Relaxed structures: P41212 SiO2(100) on R-3c Al2O3(01-12)

2 cells of SiO2(100) on 3 of Al2O3(01-12), with [010] along [01-1-1]; the film is strained by +3.9% and +3.2% in the plane and −0.5% along its normal. The learned potential PET-MAD placed the film on the substrate, for up to three pairs of terminations. DFT then relaxed up to 6 Å on each side of the interface, with the rest of the substrate held and the rest of the film rigid, and the same atoms of each slab alone.

The interface (60 Al, 154 O and 32 Si atoms), relaxed in r2SCAN+rVV10:
246
Lattice="0 5.1145 0 -14.2472 0 0 0 0 50.4" pbc="T T F"
O -11.106 1.017 7.102
O -6.357 1.017 7.102
O -1.608 1.017 7.102
O -10.264 3.575 7.104
O -5.515 3.575 7.104
O -0.766 3.575 7.104
Al -9.633 0.123 7.511
Al -4.884 0.123 7.511
Al -0.135 0.123 7.511
Al -11.737 2.68 7.511
Al -6.988 2.68 7.511
Al -2.239 2.68 7.511
O -13.317 1.597 8.017
O -8.568 1.597 8.017
O -3.819 1.597 8.017
O -12.803 4.154 8.017
O -8.053 4.154 8.017
O -3.304 4.154 8.017
Al -11.89 0.474 8.792
Al -7.141 0.474 8.792
Al -2.392 0.474 8.792
Al -14.229 3.032 8.793
Al -9.48 3.032 8.793
Al -4.731 3.032 8.793
O -11.137 2.291 9.242
O -6.388 2.291 9.242
O -1.639 2.291 9.242
O -10.233 4.849 9.242
O -5.484 4.849 9.242
O -0.735 4.849 9.242
O -12.609 0.562 10.518
O -7.86 0.562 10.518
O -3.111 0.562 10.518
O -13.511 3.118 10.519
O -8.762 3.118 10.519
O -4.013 3.118 10.519
Al -11.872 2.348 10.904
Al -7.122 2.348 10.904
Al -2.373 2.348 10.904
Al -9.499 4.905 10.905
Al -4.75 4.905 10.905
Al -0.001 4.905 10.905
O -10.418 1.233 11.612
O -5.669 1.233 11.612
O -0.92 1.233 11.612
O -10.953 3.791 11.612
O -6.203 3.791 11.612
O -1.454 3.791 11.612
Al -11.873 0.119 12.32
Al -7.124 0.119 12.32
Al -2.374 0.119 12.32
Al -9.498 2.676 12.32
Al -4.749 2.676 12.32
Al 0 2.676 12.32
O -12.6 1.909 12.675
O -7.851 1.909 12.675
O -3.102 1.909 12.675
O -13.52 4.466 12.675
O -8.771 4.466 12.675
O -4.022 4.466 12.675
O -11.145 0.206 14.021
O -6.396 0.206 14.021
O -1.647 0.206 14.021
O -10.225 2.763 14.021
O -5.476 2.763 14.021
O -0.727 2.763 14.021
Al -11.873 1.996 14.376
Al -7.124 1.996 14.376
Al -2.374 1.996 14.376
Al -9.498 4.553 14.376
Al -4.749 4.553 14.376
Al 0 4.553 14.376
O -13.327 0.881 15.084
O -8.578 0.881 15.084
O -3.829 0.881 15.084
O -12.793 3.438 15.084
O -8.044 3.438 15.084
O -3.295 3.438 15.084
Al -9.498 2.323 15.792
Al -4.749 2.323 15.792
Al 0 2.323 15.792
Al -11.873 4.881 15.792
Al -7.124 4.881 15.792
Al -2.374 4.881 15.792
O -11.145 1.556 16.147
O -6.396 1.556 16.147
O -1.647 1.556 16.147
O -10.225 4.114 16.147
O -5.476 4.114 16.147
O -0.727 4.114 16.147
O -13.52 2.411 17.493
O -8.771 2.411 17.493
O -4.022 2.411 17.493
O -12.6 4.968 17.493
O -7.851 4.968 17.493
O -3.102 4.968 17.493
Al -11.873 1.643 17.848
Al -7.124 1.643 17.848
Al -2.374 1.643 17.848
Al -9.498 4.201 17.848
Al -4.749 4.201 17.848
Al 0 4.201 17.848
O -5.66 0.538 18.516
O -6.197 3.097 18.532
O -10.431 0.523 18.566
O -0.919 0.517 18.564
O -10.964 3.075 18.577
O -1.442 3.079 18.584
Al -4.759 1.981 19.245
Al -9.481 1.966 19.287
Al -0.032 1.969 19.287
Al -11.872 4.506 19.273
Al -7.11 4.539 19.253
Al -2.359 4.53 19.29
O -12.648 1.176 19.604
O -7.829 1.227 19.615
O -3.105 1.197 19.602
O -8.786 3.769 19.635
O -3.974 3.769 19.646
O -13.516 3.741 19.698
O -5.396 2.06 20.91
O -6.321 4.634 20.868
O -10.253 1.966 20.967
O -0.755 1.951 21
O -11.167 4.652 21.018
O -1.605 4.654 21.043
Al -11.908 1.248 21.22
Al -7.007 1.34 21.322
Al -2.495 1.296 21.282
Al -4.702 3.829 21.384
Al -14.229 3.861 21.432
Al -9.469 3.955 21.359
O -8.503 0.233 21.997
O -7.97 2.794 22.039
O -12.76 2.613 22.085
O -3.24 2.716 22.131
O -13.19 0.171 22.245
O -3.693 0.19 22.202
Al -6.971 4.29 22.602
Al -0.034 1.649 22.726
Al -9.369 1.762 22.66
Al -2.309 4.113 22.841
O -10.146 3.388 22.948
Al -11.808 3.951 22.893
O -6.384 0.826 23.006
Al -4.851 1.706 22.983
O -5.508 3.422 22.995
O -0.713 3.287 23.055
O -1.336 0.669 23.6
O -10.161 0.886 23.942
O -12.253 3.799 24.537
O -4.227 1.787 24.598
O -2.811 4.186 24.805
Si -1.785 0.407 25.171
Si -9.88 1.037 25.53
Si -3.459 2.761 25.562
O -8.32 0.693 25.913
O -2.165 1.806 25.913
O -10.159 2.587 25.92
Si -11.4 3.651 25.875
O -0.644 4.923 26.131
O -10.831 5.108 26.327
O -4.301 3.234 26.857
O -12.433 3.09 26.959
Si -7.542 0.563 27.341
O -6.471 1.76 27.498
O -6.659 4.328 27.453
Si -0.472 5.054 27.747
Si -5.654 3.113 27.788
O -13.557 1.009 28.115
Si -13.226 2.59 28.23
O -0.277 3.56 28.339
O -1.831 0.509 28.395
O -8.722 0.577 28.454
O -5.179 3.092 29.344
O -12.365 2.879 29.543
Si -9.34 0.705 29.945
Si -2.216 0.705 29.945
O -9.903 2.213 30.132
O -2.779 2.213 30.132
O -10.538 4.771 30.239
O -3.414 4.771 30.239
Si -11.097 3.265 30.428
Si -3.974 3.265 30.428
O -8.057 0.445 30.893
O -0.933 0.445 30.893
O -11.625 3.088 31.943
O -4.501 3.088 31.943
Si -7.533 0.268 32.41
Si -0.409 0.268 32.41
O -14.103 3.874 32.605
O -6.98 3.874 32.605
O -13.463 1.32 32.711
O -6.339 1.32 32.711
Si -12.905 2.827 32.893
Si -5.781 2.827 32.893
O -8.817 0.524 33.359
O -1.694 0.524 33.359
O -12.377 3.007 34.408
O -5.253 3.007 34.408
Si -9.34 0.705 34.876
Si -2.216 0.705 34.876
O -9.903 2.213 35.064
O -2.779 2.213 35.064
O -10.538 4.771 35.17
O -3.414 4.771 35.17
Si -11.097 3.265 35.359
Si -3.974 3.265 35.359
O -8.057 0.445 35.824
O -0.933 0.445 35.824
O -11.625 3.088 36.874
O -4.501 3.088 36.874
Si -7.533 0.268 37.342
Si -0.409 0.268 37.342
O -14.103 3.874 37.536
O -6.98 3.874 37.536
O -13.463 1.32 37.642
O -6.339 1.32 37.642
Si -12.905 2.827 37.824
Si -5.781 2.827 37.824
O -8.817 0.524 38.29
O -1.694 0.524 38.29
O -12.392 2.971 39.365
O -5.268 2.971 39.365
Si -9.319 0.659 39.816
Si -2.195 0.659 39.816
O -9.909 2.156 40.032
O -2.785 2.156 40.032
O -10.531 4.728 40.054
O -3.407 4.728 40.054
Si -11.066 3.237 40.267
Si -3.942 3.237 40.267
O -8.039 0.365 40.738
O -0.915 0.365 40.738
O -11.671 3.117 41.798
O -4.548 3.117 41.798
Si -13.146 2.784 42.243
Si -6.022 2.784 42.243
Si -7.784 0.312 42.373
Si -0.661 0.312 42.373
O -13.501 1.284 42.466
O -6.377 1.284 42.466
O -14.165 3.911 42.551
O -7.041 3.911 42.551
O -8.949 0.645 43.291
O -1.826 0.645 43.291

The strained slab of P41212 SiO2(100) alone (64 O and 32 Si atoms), relaxed in r2SCAN+rVV10:
96
Lattice="0 5.1145 0 -14.2472 0 0 0 0 32" pbc="T T F"
O -12.594 2.877 6.702
O -5.466 2.873 6.7
O -10.595 4.694 7.312
O -3.47 4.692 7.309
O -9.98 2.214 7.395
O -2.854 2.213 7.397
Si -11.363 3.203 7.533
Si -4.237 3.201 7.532
Si -9.594 0.724 7.588
Si -2.468 0.722 7.587
O -8.13 0.416 8.077
O -1.004 0.414 8.076
O -11.554 3.179 9.182
O -4.43 3.18 9.181
Si -7.503 0.313 9.594
Si -0.38 0.311 9.593
O -13.476 1.4 9.827
O -6.353 1.402 9.827
O -14.065 3.948 9.821
O -6.941 3.95 9.82
Si -12.869 2.886 10.059
Si -5.745 2.888 10.059
O -8.82 0.564 10.514
O -1.696 0.563 10.514
O -12.389 2.997 11.601
O -5.266 2.998 11.601
Si -9.34 0.704 12.045
Si -2.217 0.704 12.045
O -9.903 2.212 12.232
O -2.78 2.212 12.232
O -10.538 4.77 12.339
O -3.415 4.77 12.339
Si -11.097 3.265 12.528
Si -3.974 3.265 12.528
O -8.057 0.444 12.993
O -0.933 0.444 12.993
O -11.625 3.087 14.043
O -4.501 3.087 14.043
Si -7.533 0.267 14.511
Si -0.41 0.267 14.511
O -14.104 3.874 14.706
O -6.98 3.874 14.706
O -13.463 1.319 14.811
O -6.339 1.319 14.811
Si -12.905 2.826 14.993
Si -5.781 2.826 14.993
O -8.818 0.523 15.459
O -1.694 0.523 15.459
O -12.377 3.007 16.508
O -5.254 3.007 16.508
Si -9.34 0.704 16.976
Si -2.217 0.704 16.976
O -9.903 2.212 17.164
O -2.78 2.212 17.164
O -10.538 4.77 17.27
O -3.415 4.77 17.27
Si -11.097 3.265 17.459
Si -3.974 3.265 17.459
O -8.057 0.444 17.924
O -0.933 0.444 17.924
O -11.625 3.087 18.974
O -4.501 3.087 18.974
Si -7.533 0.267 19.442
Si -0.41 0.267 19.442
O -14.104 3.874 19.637
O -6.98 3.874 19.637
O -13.463 1.319 19.742
O -6.339 1.319 19.742
Si -12.905 2.826 19.924
Si -5.781 2.826 19.924
O -8.818 0.523 20.39
O -1.694 0.523 20.39
O -12.392 2.971 21.465
O -5.269 2.971 21.465
Si -9.319 0.659 21.916
Si -2.196 0.659 21.916
O -9.909 2.155 22.132
O -2.786 2.155 22.132
O -10.531 4.727 22.154
O -3.408 4.727 22.154
Si -11.066 3.236 22.367
Si -3.942 3.236 22.367
O -8.039 0.365 22.838
O -0.915 0.365 22.838
O -11.671 3.116 23.898
O -4.548 3.116 23.898
Si -13.146 2.783 24.343
Si -6.023 2.783 24.343
Si -7.785 0.312 24.473
Si -0.661 0.312 24.473
O -13.501 1.283 24.566
O -6.378 1.283 24.566
O -14.165 3.91 24.651
O -7.042 3.91 24.651
O -8.95 0.644 25.391
O -1.826 0.644 25.391

The interface (60 Al, 154 O and 32 Si atoms), relaxed in r2SCAN+rVV10:
246
Lattice="0 5.1145 0 -14.2472 0 0 0 0 50.4" pbc="T T F"
O -11.106 1.017 6.633
O -6.357 1.017 6.633
O -1.608 1.017 6.633
O -10.264 3.575 6.634
O -5.515 3.575 6.634
O -0.766 3.575 6.634
Al -9.633 0.123 7.041
Al -4.884 0.123 7.041
Al -0.135 0.123 7.041
Al -11.737 2.68 7.041
Al -6.988 2.68 7.041
Al -2.239 2.68 7.041
O -13.317 1.597 7.547
O -8.568 1.597 7.547
O -3.819 1.597 7.547
O -12.803 4.154 7.547
O -8.053 4.154 7.547
O -3.304 4.154 7.547
Al -11.89 0.474 8.322
Al -7.141 0.474 8.322
Al -2.392 0.474 8.322
Al -14.229 3.032 8.323
Al -9.48 3.032 8.323
Al -4.731 3.032 8.323
O -11.137 2.291 8.772
O -6.388 2.291 8.772
O -1.639 2.291 8.772
O -10.233 4.849 8.773
O -5.484 4.849 8.773
O -0.735 4.849 8.773
O -12.609 0.562 10.048
O -7.86 0.562 10.048
O -3.111 0.562 10.048
O -13.511 3.118 10.049
O -8.762 3.118 10.049
O -4.013 3.118 10.049
Al -11.872 2.348 10.434
Al -7.122 2.348 10.434
Al -2.373 2.348 10.434
Al -9.499 4.905 10.435
Al -4.75 4.905 10.435
Al -0.001 4.905 10.435
O -10.418 1.233 11.142
O -5.669 1.233 11.142
O -0.92 1.233 11.142
O -10.953 3.791 11.142
O -6.203 3.791 11.142
O -1.454 3.791 11.142
Al -11.873 0.119 11.85
Al -7.124 0.119 11.85
Al -2.374 0.119 11.85
Al -9.498 2.676 11.85
Al -4.749 2.676 11.85
Al 0 2.676 11.85
O -12.6 1.909 12.206
O -7.851 1.909 12.206
O -3.102 1.909 12.206
O -13.52 4.466 12.206
O -8.771 4.466 12.206
O -4.022 4.466 12.206
O -11.145 0.206 13.551
O -6.396 0.206 13.551
O -1.647 0.206 13.551
O -10.225 2.763 13.551
O -5.476 2.763 13.551
O -0.727 2.763 13.551
Al -11.873 1.996 13.906
Al -7.124 1.996 13.906
Al -2.374 1.996 13.906
Al -9.498 4.553 13.906
Al -4.749 4.553 13.906
Al 0 4.553 13.906
O -13.327 0.881 14.614
O -8.578 0.881 14.614
O -3.829 0.881 14.614
O -12.793 3.438 14.614
O -8.044 3.438 14.614
O -3.295 3.438 14.614
Al -9.498 2.323 15.322
Al -4.749 2.323 15.322
Al 0 2.323 15.322
Al -11.873 4.881 15.322
Al -7.124 4.881 15.322
Al -2.374 4.881 15.322
O -11.145 1.556 15.677
O -6.396 1.556 15.677
O -1.647 1.556 15.677
O -10.225 4.114 15.677
O -5.476 4.114 15.677
O -0.727 4.114 15.677
O -13.52 2.411 17.023
O -8.771 2.411 17.023
O -4.022 2.411 17.023
O -12.6 4.968 17.023
O -7.851 4.968 17.023
O -3.102 4.968 17.023
Al -11.873 1.643 17.378
Al -7.124 1.643 17.378
Al -2.374 1.643 17.378
Al -9.498 4.201 17.378
Al -4.749 4.201 17.378
Al 0 4.201 17.378
O -10.427 0.528 18.106
O -5.671 0.533 18.068
O -0.913 0.517 18.111
O -10.954 3.078 18.091
O -6.205 3.089 18.055
O -1.445 3.073 18.103
Al -14.244 1.95 18.798
Al -9.504 1.974 18.81
Al -4.759 1.972 18.796
Al -11.843 4.531 18.811
Al -7.105 4.534 18.772
Al -2.385 4.513 18.84
O -13.482 3.742 19.114
O -8.758 3.761 19.106
O -12.605 1.178 19.217
O -7.884 1.207 19.162
O -3.09 1.196 19.187
O -4.04 3.766 19.164
O -5.545 2.039 20.426
O -1.613 4.507 20.518
O -11.1 4.569 20.514
O -6.464 4.589 20.45
O -10.24 2.138 20.554
O -0.698 2.086 20.572
Al -14.172 3.817 20.747
Al -9.394 3.88 20.767
Al -11.832 1.319 20.937
Al -7.192 1.258 20.906
Al -2.421 1.341 20.921
Al -4.844 3.855 20.878
O -8.646 0.186 21.604
O -3.919 0.209 21.622
O -12.8 2.762 21.597
O -8.157 2.764 21.645
O -3.357 2.758 21.578
O -13.34 0.037 21.673
Al -4.939 1.683 22.176
Al -0.066 1.415 22.259
Al -11.778 4.21 22.295
Al -2.557 4.299 22.341
Al -9.557 1.609 22.396
Al -7.075 4.18 22.39
O -1.687 0.773 22.492
O -11.14 0.777 22.578
O -6.421 0.795 22.559
O -5.525 3.337 22.562
O -10.449 3.336 23.243
O -13.978 2.081 23.767
O -2.222 3.576 23.858
O -7.995 4.143 23.956
O -8.802 1.743 24.126
Si -9.541 3.322 24.703
Si -8.163 0.404 24.879
Si -0.158 1.562 25.215
O -1.283 0.393 25.369
Si -1.778 3.963 25.352
O -6.729 0.764 25.512
O -9.415 4.773 25.614
O -13.025 0.885 25.734
O -10.295 2.575 25.984
O -0.683 2.912 25.96
O -3.057 3.799 26.327
Si -5.925 0.711 26.937
O -4.774 1.845 27.017
Si -12.751 0.326 27.218
O -12.315 3.886 27.159
O -5.337 4.373 27.291
Si -11.129 2.79 27.385
Si -4.131 3.3 27.393
O -11.626 1.309 27.833
O -7.157 0.931 27.927
O -14.165 0.584 27.985
O -10.418 3.318 28.734
O -3.481 3.249 28.886
Si -7.613 0.945 29.448
Si -0.489 0.945 29.448
O -8.175 2.453 29.635
O -1.052 2.453 29.635
O -8.81 5.011 29.741
O -1.687 5.011 29.741
Si -9.37 3.506 29.931
Si -2.246 3.506 29.931
O -13.453 0.685 30.396
O -6.329 0.685 30.396
O -9.897 3.328 31.446
O -2.774 3.328 31.446
Si -12.929 0.508 31.913
Si -5.806 0.508 31.913
O -12.376 4.115 32.108
O -5.252 4.115 32.108
O -11.735 1.56 32.214
O -4.612 1.56 32.214
Si -11.177 3.067 32.396
Si -4.054 3.067 32.396
O -14.214 0.764 32.862
O -7.09 0.764 32.862
O -10.65 3.248 33.91
O -3.526 3.248 33.91
Si -7.613 0.945 34.379
Si -0.489 0.945 34.379
O -8.175 2.453 34.566
O -1.052 2.453 34.566
O -8.81 5.011 34.672
O -1.687 5.011 34.672
Si -9.37 3.506 34.862
Si -2.246 3.506 34.862
O -13.453 0.685 35.327
O -6.329 0.685 35.327
O -9.897 3.328 36.377
O -2.774 3.328 36.377
Si -12.929 0.508 36.844
Si -5.806 0.508 36.844
O -12.376 4.115 37.039
O -5.252 4.115 37.039
O -11.735 1.56 37.145
O -4.612 1.56 37.145
Si -11.177 3.067 37.327
Si -4.054 3.067 37.327
O -14.214 0.764 37.793
O -7.09 0.764 37.793
O -10.714 3.264 38.866
O -3.59 3.264 38.866
Si -7.742 1.016 39.234
Si -0.618 1.016 39.234
O -8.216 2.542 39.318
O -1.093 2.542 39.318
O -8.927 5.085 39.51
O -1.803 5.085 39.51
Si -9.399 3.551 39.771
Si -2.276 3.551 39.771
O -13.704 0.809 40.373
O -6.58 0.809 40.373
Si -12.466 0.413 41.248
Si -5.343 0.413 41.248
O -9.738 3.338 41.314
O -2.614 3.338 41.314
O -12.244 4.006 41.476
O -5.121 4.006 41.476
O -11.515 1.52 41.746
O -4.391 1.52 41.746
Si -11.034 3.067 42.293
Si -3.91 3.067 42.293
O -10.991 3.267 43.79
O -3.868 3.267 43.79

The strained slab of P41212 SiO2(100) alone (64 O and 32 Si atoms), relaxed in r2SCAN+rVV10:
96
Lattice="0 5.1145 0 -14.2472 0 0 0 0 33.6" pbc="T T F"
O -8.374 3.914 7.071
O -1.316 2.457 7.167
O -8.432 1.333 8.071
Si -7.733 4.991 8.164
O -1.434 5.062 8.199
O -6.146 0.195 8.29
O -13.342 0.976 8.336
Si -0.672 1.385 8.273
Si -8.812 2.88 8.308
Si -1.777 3.498 8.394
O -10.341 2.869 8.784
O -3.318 3.457 8.873
O -8.074 3.896 9.389
O -0.983 2.519 9.469
Si -12.83 0.452 9.803
O -12.295 4.058 9.849
Si -5.667 0.323 9.85
O -4.479 1.401 10.011
Si -11.17 2.951 10.17
Si -4.073 2.954 10.221
O -11.751 1.467 10.409
O -5.312 3.966 10.396
O -14.163 0.494 10.701
O -6.954 0.851 10.673
O -3.267 3.096 11.602
O -10.404 3.28 11.551
Si -7.487 0.865 12.194
Si -0.363 0.865 12.194
O -8.05 2.373 12.382
O -0.926 2.373 12.382
O -8.685 4.931 12.488
O -1.561 4.931 12.488
Si -9.244 3.425 12.677
Si -2.12 3.425 12.677
O -13.327 0.605 13.142
O -6.204 0.605 13.142
O -9.771 3.248 14.192
O -2.648 3.248 14.192
Si -12.803 0.428 14.66
Si -5.68 0.428 14.66
O -12.25 4.034 14.854
O -5.126 4.034 14.854
O -11.609 1.48 14.96
O -4.486 1.48 14.96
Si -11.051 2.987 15.142
Si -3.928 2.987 15.142
O -14.088 0.684 15.608
O -6.964 0.684 15.608
O -10.524 3.167 16.657
O -3.4 3.167 16.657
Si -7.487 0.865 17.125
Si -0.363 0.865 17.125
O -8.05 2.373 17.313
O -0.926 2.373 17.313
O -8.685 4.931 17.419
O -1.561 4.931 17.419
Si -9.244 3.425 17.608
Si -2.12 3.425 17.608
O -13.327 0.605 18.073
O -6.204 0.605 18.073
O -9.771 3.248 19.123
O -2.648 3.248 19.123
Si -12.803 0.428 19.591
Si -5.68 0.428 19.591
O -12.25 4.034 19.786
O -5.126 4.034 19.786
O -11.609 1.48 19.891
O -4.486 1.48 19.891
Si -11.051 2.987 20.073
Si -3.928 2.987 20.073
O -14.088 0.684 20.539
O -6.964 0.684 20.539
O -10.588 3.184 21.612
O -3.465 3.184 21.612
Si -7.616 0.935 21.981
Si -0.492 0.935 21.981
O -8.09 2.462 22.064
O -0.967 2.462 22.064
O -8.801 5.004 22.256
O -1.677 5.004 22.256
Si -9.273 3.471 22.517
Si -2.15 3.471 22.517
O -13.578 0.729 23.12
O -6.454 0.729 23.12
Si -12.341 0.333 23.995
Si -5.217 0.333 23.995
O -9.612 3.257 24.06
O -2.488 3.257 24.06
O -12.118 3.925 24.222
O -4.995 3.925 24.222
O -11.389 1.439 24.493
O -4.265 1.439 24.493
Si -10.908 2.987 25.039
Si -3.785 2.987 25.039
O -10.865 3.186 26.536
O -3.742 3.186 26.536
